Relaxed crystal structures

Sc2PtCu (Fm-3m), relaxed in PBE:
{"group": "Fm-3m", "cell": {"a": 6.559}, "sites": [["Cu", "4a", 0, 0, 0], ["Sc", "8c", 0.25, 0.25, 0.25], ["Pt", "4b", 0.5, 0.5, 0.5]]}

Sc2IrCu (Fm-3m), relaxed in PBE:
{"group": "Fm-3m", "cell": {"a": 6.482}, "sites": [["Cu", "4a", 0, 0, 0], ["Sc", "8c", 0.25, 0.25, 0.25], ["Ir", "4b", 0.5, 0.5, 0.5]]}

BaCuF2 (Fm-3m), relaxed in PBE:
{"group": "Fm-3m", "cell": {"a": 6.572}, "sites": [["Cu", "4a", 0, 0, 0], ["F", "8c", 0.25, 0.25, 0.25], ["Ba", "4b", 0.5, 0.5, 0.5]]}

BaNiF2 (Fm-3m), no spin, relaxed in PBE:
{"group": "Fm-3m", "cell": {"a": 6.435}, "sites": [["Ni", "4a", 0, 0, 0], ["F", "8c", 0.25, 0.25, 0.25], ["Ba", "4b", 0.5, 0.5, 0.5]]}
